Relaxed structures from a DFT study of the Al vacancy on Al-terminated D513 Cu2Al3(0001)

They can include metastable forms and reference structures, such as a clean host or a free molecule. Learned potentials proposed many of the starting structures, and made any amorphous part.

A slab (Al53Cu36), relaxed in r2SCAN with the first 36 atoms held:
89
Lattice="6.1526 -10.6565 0 6.1526 10.6565 0 0 0 24" pbc="T T F"
Cu 6.153 -8.288 6.5
Cu 4.102 -4.736 6.5
Cu 8.203 -4.736 6.5
Cu 2.051 -1.184 6.5
Cu 6.153 -1.184 6.5
Cu 10.254 -1.184 6.5
Cu 4.102 2.368 6.5
Cu 8.203 2.368 6.5
Cu 6.153 5.92 6.5
Al 6.153 -5.92 7.451
Al 4.102 -2.368 7.451
Al 8.203 -2.368 7.451
Al 2.051 1.184 7.451
Al 6.153 1.184 7.451
Al 10.254 1.184 7.451
Al 4.102 4.736 7.451
Al 8.203 4.736 7.451
Al 6.153 8.288 7.451
Al 6.153 -8.288 8.946
Al 4.102 -4.736 8.946
Al 8.203 -4.736 8.946
Al 2.051 -1.184 8.946
Al 6.153 -1.184 8.946
Al 10.254 -1.184 8.946
Al 4.102 2.368 8.946
Al 8.203 2.368 8.946
Al 6.153 5.92 8.946
Cu 6.153 -5.92 9.898
Cu 4.102 -2.368 9.898
Cu 8.203 -2.368 9.898
Cu 2.051 1.184 9.898
Cu 6.153 1.184 9.898
Cu 10.254 1.184 9.898
Cu 4.102 4.736 9.898
Cu 8.203 4.736 9.898
Cu 6.153 8.288 9.898
Al 4.102 -7.098 10.715
Al 8.203 -7.098 10.715
Al 2.057 -3.555 10.715
Al 6.152 -3.552 10.706
Al 10.248 -3.555 10.715
Al 0 0 10.704
Al 4.107 -0.004 10.715
Al 8.198 -0.004 10.715
Al 6.153 3.552 10.739
Cu 6.152 -8.295 11.483
Cu 4.109 -4.732 11.506
Cu 8.196 -4.732 11.506
Cu 2.045 -1.181 11.482
Cu 6.152 -1.192 11.506
Cu 10.26 -1.181 11.483
Cu 4.088 2.361 11.494
Cu 8.217 2.36 11.494
Cu 6.153 5.936 11.494
Al 6.152 -5.943 12.495
Al 4.082 -2.357 12.495
Al 8.223 -2.357 12.495
Al 2.037 1.176 12.484
Al 6.152 1.175 12.48
Al 10.268 1.176 12.484
Al 4.094 4.741 12.48
Al 8.211 4.741 12.48
Al 6.152 8.305 12.484
Al 6.153 -8.345 14.092
Al 4.098 -4.738 14.095
Al 8.207 -4.738 14.095
Al 2.002 -1.156 14.092
Al 6.153 -1.18 14.095
Al 10.303 -1.156 14.092
Al 4.126 2.382 14.076
Al 8.179 2.382 14.076
Al 6.153 5.892 14.076
Cu 6.152 -5.918 14.903
Cu 4.104 -2.369 14.903
Cu 8.201 -2.37 14.903
Cu 2.082 1.202 14.871
Cu 6.153 1.19 14.881
Cu 10.223 1.202 14.871
Cu 4.107 4.733 14.881
Cu 8.198 4.733 14.881
Cu 6.153 8.253 14.871
Al 6.152 -3.552 15.529
Al 4.109 0.009 15.501
Al 8.196 0.009 15.502
Al 2.062 3.554 15.501
Al 6.153 3.552 15.538
Al 10.243 3.554 15.501
Al 4.106 7.093 15.501
Al 8.199 7.093 15.502

A slab (Al53Cu36), relaxed in r2SCAN with the first 36 atoms held:
89
Lattice="6.1526 -10.6565 0 6.1526 10.6565 0 0 0 24" pbc="T T F"
Cu 6.153 -8.288 6.5
Cu 4.102 -4.736 6.5
Cu 8.203 -4.736 6.5
Cu 2.051 -1.184 6.5
Cu 6.153 -1.184 6.5
Cu 10.254 -1.184 6.5
Cu 4.102 2.368 6.5
Cu 8.203 2.368 6.5
Cu 6.153 5.92 6.5
Al 6.153 -5.92 7.451
Al 4.102 -2.368 7.451
Al 8.203 -2.368 7.451
Al 2.051 1.184 7.451
Al 6.153 1.184 7.451
Al 10.254 1.184 7.451
Al 4.102 4.736 7.451
Al 8.203 4.736 7.451
Al 6.153 8.288 7.451
Al 6.153 -8.288 8.946
Al 4.102 -4.736 8.946
Al 8.203 -4.736 8.946
Al 2.051 -1.184 8.946
Al 6.153 -1.184 8.946
Al 10.254 -1.184 8.946
Al 4.102 2.368 8.946
Al 8.203 2.368 8.946
Al 6.153 5.92 8.946
Cu 6.153 -5.92 9.898
Cu 4.102 -2.368 9.898
Cu 8.203 -2.368 9.898
Cu 2.051 1.184 9.898
Cu 6.153 1.184 9.898
Cu 10.254 1.184 9.898
Cu 4.102 4.736 9.898
Cu 8.203 4.736 9.898
Cu 6.153 8.288 9.898
Al 6.156 -3.55 10.707
Al 0.006 0.003 10.728
Al 4.102 0.003 10.748
Al 8.197 0.003 10.728
Al 10.254 3.548 10.707
Al 2.053 3.551 10.748
Al 6.15 3.551 10.748
Al 4.102 7.097 10.728
Al 8.199 7.107 10.707
Cu 4.102 2.368 11.425
Cu 6.156 -8.294 11.487
Cu 4.101 -4.736 11.489
Cu 8.21 -4.737 11.487
Cu 2.048 -1.178 11.487
Cu 6.155 -1.179 11.487
Cu 10.254 -1.184 11.481
Cu 8.2 2.363 11.487
Cu 6.146 5.92 11.487
Al 6.155 -5.922 12.478
Al 4.102 -2.365 12.477
Al 8.194 -2.373 12.475
Al 2.135 1.233 12.531
Al 6.068 1.232 12.531
Al 10.254 1.194 12.475
Al 4.102 4.639 12.531
Al 8.201 4.735 12.478
Al 6.161 8.283 12.475
Al 10.254 -1.184 14.033
Al 6.149 -8.293 14.076
Al 4.102 -4.736 14.08
Al 8.205 -4.731 14.076
Al 2.046 -1.185 14.076
Al 6.158 -1.185 14.076
Al 8.207 2.364 14.076
Al 6.151 5.925 14.076
Cu 6.18 -5.936 14.872
Cu 8.2 -2.37 14.883
Cu 4.102 -2.337 14.872
Cu 1.907 1.101 14.915
Cu 6.297 1.101 14.915
Cu 10.254 1.189 14.883
Cu 8.176 4.72 14.872
Cu 4.102 4.903 14.915
Cu 6.156 8.286 14.883
Al 4.102 0.3 15.258
Al 2.311 3.402 15.258
Al 5.892 3.401 15.258
Al 4.102 -7.091 15.498
Al 2.062 -3.559 15.498
Al 6.141 -3.559 15.498
Al 10.254 -3.448 15.562
Al 8.294 -0.052 15.562
Al 12.214 -0.052 15.562
